Relaxed structures from a DFT study of RhI3 adsorbed on Al/Rh-terminated RhAl(110)

They can include metastable forms and reference structures, such as a clean host or a free molecule. Learned potentials proposed many of the starting structures, and made any amorphous part.

A slab (Al32I3Rh33), relaxed in rev-vdW-DF2 with the first 32 atoms held:
68
Lattice="10.3569 0 0 -3.4523 9.7646 0 0 0 22.5" pbc="T T F"
Rh 0.863 1.221 6
Al 3.452 1.221 6
Rh 6.042 1.221 6
Al 8.631 1.221 6
Al 0 3.662 6
Rh 2.589 3.662 6
Al 5.178 3.662 6
Rh 7.768 3.662 6
Rh -0.863 6.103 6
Al 1.726 6.103 6
Rh 4.315 6.103 6
Al 6.905 6.103 6
Al -1.726 8.544 6
Rh 0.863 8.544 6
Al 3.452 8.544 6
Rh 6.042 8.544 6
Al 0 0 8.114
Rh 2.589 0 8.114
Al 5.178 0 8.114
Rh 7.768 0 8.114
Rh -0.863 2.441 8.114
Al 1.726 2.441 8.114
Rh 4.315 2.441 8.114
Al 6.905 2.441 8.114
Al -1.726 4.882 8.114
Rh 0.863 4.882 8.114
Al 3.452 4.882 8.114
Rh 6.042 4.882 8.114
Rh -2.589 7.324 8.114
Al 0 7.324 8.114
Rh 2.589 7.324 8.114
Al 5.179 7.324 8.114
Rh 0.852 1.224 10.195
Rh 6.024 1.236 10.193
Al -0.01 3.659 10.248
Rh 2.599 3.661 10.201
Rh 7.77 3.657 10.198
Rh -0.869 6.103 10.193
Al 1.732 6.098 10.249
Rh 4.32 6.1 10.184
Al -1.725 8.543 10.242
Rh 0.871 8.536 10.182
Al 3.46 8.545 10.236
Rh 6.06 8.542 10.207
Al 3.46 1.204 10.254
Al 8.626 1.226 10.266
Al 5.18 3.66 10.255
Al 6.896 6.11 10.25
Rh -0.808 9.687 12.25
Rh 4.287 9.751 12.243
Al 1.786 2.436 12.274
Rh 4.346 2.392 12.332
Rh 9.45 2.504 12.324
Rh 0.838 4.86 12.293
Rh 6.024 4.887 12.254
Rh -2.541 7.342 12.313
Rh 2.622 7.316 12.254
Al 10.275 0.036 12.411
Al 6.901 2.421 12.417
Al 3.444 4.886 12.398
Al 8.573 4.934 12.357
Al 0.073 7.285 12.369
Al 5.192 7.337 12.429
Al 1.757 9.723 12.439
Rh 1.01 1.328 14.208
I 0.002 3.741 14.736
I -2.016 8.472 14.774
I 3.599 2.152 14.959

A slab (Al32I3Rh33), relaxed in rev-vdW-DF2 with the first 32 atoms held:
68
Lattice="10.3569 0 0 -3.4523 9.7646 0 0 0 22.5" pbc="T T F"
Rh 0.863 1.221 6
Al 3.452 1.221 6
Rh 6.042 1.221 6
Al 8.631 1.221 6
Al 0 3.662 6
Rh 2.589 3.662 6
Al 5.178 3.662 6
Rh 7.768 3.662 6
Rh -0.863 6.103 6
Al 1.726 6.103 6
Rh 4.315 6.103 6
Al 6.905 6.103 6
Al -1.726 8.544 6
Rh 0.863 8.544 6
Al 3.452 8.544 6
Rh 6.042 8.544 6
Al 0 0 8.114
Rh 2.589 0 8.114
Al 5.178 0 8.114
Rh 7.768 0 8.114
Rh -0.863 2.441 8.114
Al 1.726 2.441 8.114
Rh 4.315 2.441 8.114
Al 6.905 2.441 8.114
Al -1.726 4.882 8.114
Rh 0.863 4.882 8.114
Al 3.452 4.882 8.114
Rh 6.042 4.882 8.114
Rh -2.589 7.324 8.114
Al 0 7.324 8.114
Rh 2.589 7.324 8.114
Al 5.179 7.324 8.114
Rh 0.852 1.225 10.177
Rh 6.047 1.218 10.197
Al 0 3.664 10.238
Rh 2.586 3.668 10.188
Al 5.179 3.659 10.249
Rh 7.768 3.661 10.214
Rh -0.854 6.093 10.193
Rh 4.315 6.104 10.19
Al -1.728 8.54 10.224
Rh 0.88 8.539 10.199
Rh 6.035 8.547 10.182
Al 3.455 1.228 10.252
Al 8.636 1.205 10.276
Al 1.722 6.109 10.28
Al 6.905 6.102 10.252
Al 3.458 8.547 10.255
Rh -2.564 7.336 12.24
Rh -0.901 9.736 12.228
Al 7.019 2.399 12.349
Rh -0.773 2.451 12.286
Rh 4.275 2.511 12.283
Rh 0.855 4.826 12.298
Rh 6.003 4.856 12.309
Rh 2.632 7.35 12.317
Rh 4.369 9.685 12.301
Al 5.071 0.023 12.367
Al 1.777 2.396 12.365
Al 3.393 4.93 12.365
Al 8.567 4.936 12.413
Al 0.012 7.307 12.417
Al 5.25 7.277 12.37
Al -3.449 9.754 12.437
Rh 6.046 1.219 14.17
I -0.359 3.883 14.67
I 5.316 3.68 14.772
I 3.313 8.524 14.817

A slab (Al32I3Rh33, net moment 0.7 μB), relaxed in rev-vdW-DF2 with the first 32 atoms held:
68
Lattice="10.3569 0 0 -3.4523 9.7646 0 0 0 22.5" pbc="T T F"
Rh 0.863 1.221 6
Al 3.452 1.221 6
Rh 6.042 1.221 6
Al 8.631 1.221 6
Al 0 3.662 6
Rh 2.589 3.662 6
Al 5.178 3.662 6
Rh 7.768 3.662 6
Rh -0.863 6.103 6
Al 1.726 6.103 6
Rh 4.315 6.103 6
Al 6.905 6.103 6
Al -1.726 8.544 6
Rh 0.863 8.544 6
Al 3.452 8.544 6
Rh 6.042 8.544 6
Al 0 0 8.114
Rh 2.589 0 8.114
Al 5.178 0 8.114
Rh 7.768 0 8.114
Rh -0.863 2.441 8.114
Al 1.726 2.441 8.114
Rh 4.315 2.441 8.114
Al 6.905 2.441 8.114
Al -1.726 4.882 8.114
Rh 0.863 4.882 8.114
Al 3.452 4.882 8.114
Rh 6.042 4.882 8.114
Rh -2.589 7.324 8.114
Al 0 7.324 8.114
Rh 2.589 7.324 8.114
Al 5.179 7.324 8.114
Rh 0.861 1.216 10.196
Al 3.442 1.217 10.244
Rh 6.036 1.221 10.21
Al 8.632 1.22 10.245
Rh 2.591 3.655 10.175
Rh 7.766 3.667 10.21
Rh -0.876 6.11 10.19
Al 1.727 6.103 10.228
Rh 4.322 6.104 10.175
Al 6.904 6.114 10.244
Rh 6.045 8.548 10.196
Rh 0.853 8.554 10.19
Al 0.004 3.658 10.253
Al 5.159 3.676 10.255
Al -1.72 8.54 10.299
Al 3.457 8.542 10.254
Rh 0.872 4.917 12.241
Rh 2.56 7.303 12.241
Rh 2.612 0.046 12.319
Rh 7.824 0.023 12.309
Rh 9.492 2.38 12.309
Rh 4.193 2.48 12.276
Al 6.837 2.489 12.284
Rh 5.963 4.984 12.275
Rh 7.731 7.286 12.32
Al 1.66 2.494 12.379
Al -1.644 4.842 12.367
Al -0.014 7.333 12.445
Al 5.106 7.368 12.379
Al -3.378 9.712 12.395
Al 1.79 9.701 12.368
Al 3.419 4.906 12.481
Rh 6.017 3.076 14.448
I 4.126 1.129 14.741
I 8.262 1.484 14.69
I 7.222 5.51 14.74
